Relaxed structures from a DFT study of Mg on Al's site at the I2 stacking fault on (0001) in AlN (P63mc)

They can include metastable forms and reference structures, such as a clean host or a free molecule. Learned potentials proposed many of the starting structures, and made any amorphous part.

A guest at one site (Al119MgN120, charge -1), relaxed in r2SCAN:
240
Lattice="9.3213 -5.3817 0 0 10.7633 0 -1.5536 -0.8969 24.9637" pbc="T T T"
N 4.66 -2.694 1.875
N 7.764 -2.689 1.875
N 0 0.001 1.874
N 3.106 -0.018 1.893
N 6.213 0.001 1.874
N 1.537 2.701 1.893
N 4.676 2.701 1.893
N 7.77 2.693 1.875
N -0.004 5.384 1.875
N 3.106 5.381 1.874
N 6.216 5.384 1.875
N 1.553 8.069 1.875
Al 3.106 1.794 2.429
Al 6.214 -3.587 2.46
Al 1.552 -0.9 2.463
Al 4.661 -0.9 2.463
Al 7.766 -0.896 2.459
Al -0.004 1.795 2.463
Al 6.217 1.795 2.463
Al 1.55 4.488 2.463
Al 4.663 4.488 2.463
Al 7.768 4.486 2.459
Al -0.001 7.176 2.46
Al 3.106 7.174 2.459
N 3.107 1.794 4.35
N 6.214 -3.587 4.362
N 1.549 -0.899 4.365
N 4.664 -0.899 4.365
N 7.768 -0.897 4.362
N -0.004 1.792 4.365
N 6.217 1.792 4.365
N 1.553 4.489 4.365
N 4.66 4.489 4.365
N 7.766 4.485 4.362
N -0.001 7.176 4.362
N 3.107 7.177 4.362
Al 4.66 -2.691 4.95
Al 7.767 -2.69 4.95
Al 3.107 0.003 4.94
Al 1.555 2.69 4.94
Al 4.658 2.69 4.94
Al 7.768 2.691 4.95
Al -0.001 5.382 4.95
Al 6.214 5.382 4.95
Al 1.553 8.072 4.95
Al -0.002 0 4.95
Al 6.215 0 4.95
Al 3.107 5.383 4.95
N 4.66 -2.691 6.849
N 7.767 -2.69 6.849
N -0.001 0 6.85
N 3.107 0.001 6.844
N 6.214 0 6.85
N 1.553 2.691 6.844
N 4.66 2.691 6.844
N 7.768 2.692 6.849
N -0.001 5.382 6.849
N 3.107 5.383 6.85
N 6.214 5.382 6.849
N 1.553 8.072 6.849
Al 6.214 -3.587 7.44
Al 1.554 -0.896 7.437
Al 4.659 -0.896 7.437
Al 7.767 -0.896 7.44
Al 0 1.795 7.437
Al 3.107 1.794 7.435
Al 6.213 1.795 7.437
Al 1.553 4.484 7.437
Al 4.66 4.484 7.437
Al 7.767 4.485 7.44
Al -0.001 7.176 7.44
Al 3.107 7.176 7.44
N 6.214 -3.587 9.337
N 1.553 -0.896 9.335
N 4.66 -0.896 9.335
N 7.767 -0.897 9.337
N 0 1.794 9.335
N 3.107 1.794 9.334
N 6.213 1.795 9.335
N 1.553 4.485 9.335
N 4.66 4.485 9.335
N 7.767 4.485 9.337
N 0 7.176 9.337
N 3.107 7.176 9.337
Al 4.66 -2.69 9.931
Al 7.768 -2.691 9.931
Al 0 0.001 9.93
Al 3.107 0.001 9.93
Al 6.213 0.001 9.93
Al 1.553 2.691 9.93
Al 4.66 2.691 9.93
Al 7.767 2.691 9.931
Al 0 5.382 9.931
Al 3.107 5.381 9.93
Al 6.214 5.382 9.931
Al 1.553 8.073 9.931
N 4.66 -2.69 11.837
N 7.767 -2.691 11.837
N 0 0 11.838
N 3.107 0 11.837
N 6.213 0.001 11.837
N 1.553 2.691 11.837
N 4.66 2.691 11.837
N 7.767 2.691 11.837
N 0 5.381 11.837
N 3.107 5.381 11.837
N 6.214 5.382 11.837
N 1.553 8.073 11.837
Al 7.768 -4.484 12.449
Al 3.106 -1.793 12.449
Al 6.214 -1.794 12.448
Al 1.553 0.897 12.449
Al 4.66 0.897 12.449
Al 7.767 0.897 12.448
Al 0 3.588 12.449
Al 3.107 3.588 12.449
Al 6.214 3.588 12.448
Al 1.553 6.279 12.448
Al 4.66 6.279 12.448
Al 0 8.97 12.449
N 6.214 -1.794 14.35
N 6.213 3.588 14.35
N 1.553 6.279 14.35
N 7.768 -4.484 14.352
N 3.106 -1.793 14.352
N 1.553 0.897 14.351
N 4.66 0.898 14.352
N 7.767 0.897 14.351
N -0.001 3.587 14.352
N 3.107 3.587 14.352
N 4.66 6.279 14.351
N 0 8.97 14.352
Al 6.213 -3.587 14.965
Al 1.553 -0.895 14.969
Al 4.661 -0.897 14.965
Al 7.767 -0.897 14.965
Al 0.001 1.793 14.969
Al 3.105 1.793 14.968
Al 6.214 1.795 14.965
Al 1.553 4.486 14.965
Al 4.661 4.485 14.965
Al 7.767 4.485 14.965
Al 0 7.175 14.965
Al 3.106 7.175 14.965
N 6.213 -3.586 16.853
N 1.553 -0.896 16.858
N 4.662 -0.898 16.851
N 7.766 -0.896 16.853
N 0.001 1.793 16.858
N 3.106 1.793 16.857
N 6.215 1.795 16.853
N 1.553 4.487 16.851
N 4.662 4.485 16.853
N 7.765 4.484 16.851
N 0 7.174 16.853
N 3.106 7.174 16.853
Al 7.766 -4.486 17.459
Al 3.109 -1.795 17.459
Al 6.214 -1.794 17.463
Al 1.553 0.897 17.478
Al 4.662 0.896 17.459
Al 7.767 0.897 17.461
Al 0 3.59 17.459
Al 3.106 3.59 17.459
Al 6.214 3.588 17.463
Al 1.553 6.279 17.463
Al 4.66 6.279 17.461
Al -0.002 8.969 17.459
N 7.758 -4.49 19.341
N 3.115 -1.799 19.341
N 4.669 0.892 19.341
N 7.767 0.897 19.349
N -0.001 3.598 19.341
N 3.107 3.598 19.341
N 4.66 6.279 19.349
N -0.009 8.964 19.341
N 6.216 -1.795 19.354
N 1.553 0.897 19.368
N 6.212 3.587 19.354
N 1.553 6.281 19.354
Al 6.213 -3.589 19.96
Al 1.553 -0.913 19.968
Al 4.658 -0.896 19.957
Al 7.768 -0.896 19.96
Al -0.015 1.802 19.968
Al 3.121 1.802 19.968
Al 6.214 1.792 19.96
Al 1.553 4.483 19.957
Al 4.659 4.486 19.96
Al 7.769 4.486 19.957
Al -0.002 7.176 19.96
Al 3.108 7.176 19.96
N 1.553 -1.027 21.812
N -0.113 1.859 21.812
N 3.219 1.859 21.812
N 6.192 -3.584 21.852
N 4.659 -0.896 21.852
N 7.753 -0.88 21.852
N 6.236 1.798 21.852
N 1.553 4.483 21.852
N 4.675 4.502 21.852
N 7.769 4.486 21.852
N -0.008 7.154 21.852
N 3.114 7.154 21.852
Al 7.761 -4.47 22.44
Al 3.097 -1.807 22.44
Al 6.21 -1.792 22.443
Mg 1.553 0.897 22.435
Al 4.667 0.912 22.44
Al -0.016 3.586 22.44
Al 3.123 3.586 22.44
Al 6.218 3.59 22.443
Al 1.553 6.274 22.443
Al 0.009 8.956 22.44
Al 7.767 0.897 22.451
Al 4.66 6.279 22.451
N 7.762 -4.483 24.349
N 3.108 -1.799 24.349
N 6.213 -1.793 24.347
N 4.665 0.898 24.349
N -0.004 3.592 24.349
N 3.11 3.592 24.349
N 6.214 3.589 24.347
N 1.553 6.278 24.347
N -0.002 8.965 24.349
N 7.767 0.897 24.352
N 4.66 6.279 24.352
N 1.553 0.897 24.483
Al 6.214 -3.587 24.935
Al -1.55 -0.894 24.931
Al 1.553 -0.891 24.945
Al 4.656 -0.894 24.931
Al 7.767 -0.898 24.935
Al 0.005 1.791 24.945
Al 3.101 1.791 24.945
Al 6.213 1.795 24.935
Al 1.553 4.48 24.931
Al 4.66 4.484 24.935
Al 0 7.176 24.935
Al 3.106 7.176 24.935

A guest at one site (Al119MgN120, charge -1), relaxed in r2SCAN:
240
Lattice="9.3213 -5.3817 0 0 10.7633 0 -1.5536 -0.8969 24.9637" pbc="T T T"
N 4.662 -2.691 1.875
N 7.766 -2.686 1.877
N 3.112 -0.001 1.877
N 6.214 0 1.88
N 1.555 2.696 1.877
N 4.66 2.69 1.875
N 7.764 2.687 1.877
N 0 5.383 1.875
N 3.107 5.382 1.88
N 6.209 5.381 1.877
N 1.557 8.069 1.877
N 0 0 2.011
Al 6.218 -3.59 2.459
Al 1.548 -0.894 2.473
Al 4.66 -0.897 2.463
Al 7.769 -0.897 2.463
Al 0 1.788 2.473
Al 3.103 1.792 2.459
Al 6.214 1.795 2.463
Al 1.553 4.484 2.463
Al 4.661 4.484 2.463
Al 7.773 4.488 2.473
Al 0 7.18 2.459
Al 3.107 7.176 2.463
N 6.215 -3.588 4.366
N 1.57 -0.906 4.384
N 4.664 -0.898 4.366
N 7.768 -0.893 4.366
N 0 1.813 4.384
N 3.107 1.794 4.366
N 6.211 1.792 4.366
N 1.554 4.488 4.366
N 4.657 4.483 4.366
N 7.752 4.475 4.384
N 0 7.176 4.366
N 3.11 7.174 4.366
Al 0 0 4.921
Al 4.662 -2.692 4.95
Al 7.767 -2.687 4.954
Al 3.111 -0.001 4.954
Al 6.214 0 4.951
Al 1.554 2.694 4.954
Al 4.659 2.69 4.95
Al 7.765 2.688 4.954
Al 0 5.383 4.95
Al 3.107 5.382 4.951
Al 6.211 5.381 4.954
Al 1.556 8.07 4.954
N 0 0 6.841
N 4.66 -2.69 6.853
N 7.764 -2.689 6.856
N 3.111 0.002 6.856
N 6.214 0 6.853
N 1.557 2.693 6.856
N 4.661 2.691 6.853
N 7.768 2.687 6.856
N 0 5.381 6.853
N 3.107 5.382 6.853
N 6.211 5.384 6.856
N 1.554 8.068 6.856
Al 6.213 -3.587 7.441
Al 1.552 -0.896 7.431
Al 4.661 -0.897 7.441
Al 7.768 -0.896 7.441
Al 0 1.791 7.431
Al 3.108 1.795 7.441
Al 6.214 1.793 7.441
Al 1.554 4.485 7.441
Al 4.66 4.485 7.441
Al 7.77 4.486 7.431
Al 0 7.174 7.441
Al 3.108 7.175 7.441
N 6.214 -3.587 9.341
N 1.553 -0.897 9.335
N 4.661 -0.897 9.34
N 7.768 -0.896 9.34
N 0 1.794 9.335
N 3.108 1.794 9.341
N 6.213 1.794 9.34
N 1.553 4.486 9.34
N 4.66 4.484 9.34
N 7.768 4.485 9.335
N 0 7.175 9.341
N 3.108 7.175 9.34
Al 4.661 -2.691 9.931
Al 7.769 -2.691 9.928
Al 0 0 9.926
Al 3.106 -0.001 9.928
Al 6.214 0 9.931
Al 1.553 2.69 9.928
Al 4.66 2.691 9.931
Al 7.768 2.692 9.928
Al 0 5.382 9.931
Al 3.107 5.382 9.931
Al 6.215 5.381 9.928
Al 1.554 8.074 9.928
N 4.661 -2.691 11.841
N 7.768 -2.691 11.839
N 0 0 11.837
N 3.107 0 11.839
N 6.214 0 11.841
N 1.553 2.691 11.839
N 4.661 2.691 11.841
N 7.768 2.691 11.839
N 0 5.382 11.841
N 3.107 5.382 11.841
N 6.215 5.381 11.839
N 1.554 8.073 11.839
Al 7.768 -4.485 12.445
Al 3.107 -1.794 12.446
Al 6.215 -1.794 12.447
Al 1.553 0.897 12.445
Al 4.66 0.897 12.447
Al 7.768 0.898 12.447
Al 0 3.588 12.446
Al 3.107 3.588 12.447
Al 6.214 3.588 12.447
Al 1.554 6.279 12.447
Al 4.661 6.278 12.447
Al 0 8.97 12.445
N 7.768 -4.485 14.352
N 3.107 -1.794 14.352
N 6.215 -1.794 14.352
N 1.553 0.897 14.352
N 4.661 0.897 14.352
N 7.768 0.898 14.353
N 0 3.588 14.352
N 3.107 3.588 14.352
N 6.214 3.588 14.353
N 1.553 6.279 14.352
N 4.661 6.278 14.353
N 0 8.97 14.352
Al 6.215 -3.588 14.963
Al 1.553 -0.897 14.963
Al 4.661 -0.897 14.962
Al 7.768 -0.897 14.962
Al 0 1.794 14.963
Al 3.107 1.794 14.962
Al 6.214 1.794 14.963
Al 1.554 4.485 14.962
Al 4.661 4.484 14.963
Al 7.768 4.485 14.963
Al 0 7.176 14.963
Al 3.107 7.176 14.962
N 6.215 -3.588 16.854
N 1.553 -0.897 16.854
N 4.661 -0.897 16.853
N 7.768 -0.897 16.852
N 0 1.794 16.854
N 3.107 1.794 16.852
N 6.214 1.795 16.854
N 1.554 4.485 16.853
N 4.661 4.484 16.854
N 7.768 4.485 16.854
N 0 7.176 16.854
N 3.107 7.176 16.852
Al 7.768 -4.486 17.46
Al 3.108 -1.794 17.456
Al 6.215 -1.793 17.456
Al 1.554 0.897 17.456
Al 4.66 0.897 17.456
Al 7.768 0.897 17.456
Al 0 3.588 17.456
Al 3.107 3.587 17.456
Al 6.216 3.589 17.46
Al 1.554 6.279 17.456
Al 4.66 6.279 17.456
Al -0.001 8.97 17.46
N 7.768 -4.486 19.349
N 3.108 -1.795 19.345
N 6.215 -1.792 19.345
N 1.556 0.898 19.343
N 4.659 0.897 19.345
N 7.768 0.895 19.343
N 0 3.59 19.345
N 3.106 3.587 19.345
N 6.215 3.589 19.349
N 1.555 6.278 19.345
N 4.659 6.28 19.343
N -0.001 8.97 19.349
Al 6.212 -3.587 19.951
Al 1.555 -0.895 19.951
Al 4.661 -0.897 19.953
Al 7.768 -0.897 19.955
Al 0.002 1.795 19.951
Al 3.107 1.794 19.955
Al 6.215 1.792 19.951
Al 1.554 4.485 19.953
Al 4.659 4.486 19.951
Al 7.768 4.485 19.97
Al 0 7.174 19.951
Al 3.107 7.176 19.955
N 6.206 -3.582 21.832
N 1.563 -0.892 21.832
N 4.661 -0.897 21.841
N 7.768 -0.899 21.845
N 0.009 1.799 21.832
N 3.109 1.795 21.845
N 6.214 1.784 21.832
N 1.554 4.485 21.841
N 4.652 4.49 21.832
N 0 7.166 21.832
N 3.105 7.177 21.845
N 7.768 4.485 21.86
Al 1.552 0.896 22.449
Al 7.768 0.899 22.449
Al 4.663 6.278 22.449
Al 7.768 -4.468 22.459
Al 3.108 -1.792 22.452
Al 6.213 -1.794 22.452
Al 4.662 0.896 22.452
Al 0.002 3.588 22.452
Al 3.107 3.59 22.452
Al 6.2 3.58 22.459
Al 1.553 6.278 22.452
Al 0.014 8.961 22.459
N 7.768 -4.355 24.304
N 3.13 -1.798 24.344
N 6.207 -1.772 24.344
N 1.552 0.896 24.343
N 4.646 0.88 24.344
N 7.768 0.899 24.343
N 6.102 3.523 24.304
N 0.008 3.609 24.344
N 3.085 3.584 24.344
N 1.568 6.261 24.344
N 4.662 6.278 24.343
N 0.113 8.905 24.304
Al 6.224 -3.575 24.932
Al 1.56 -0.911 24.932
Al 4.661 -0.897 24.943
Al 7.768 -0.892 24.935
Al -0.009 1.807 24.932
Al 3.104 1.792 24.935
Al 6.198 1.796 24.932
Al 1.554 4.485 24.943
Al 4.654 4.47 24.932
Mg 7.768 4.485 24.927
Al 0.016 7.177 24.932
Al 3.111 7.174 24.935
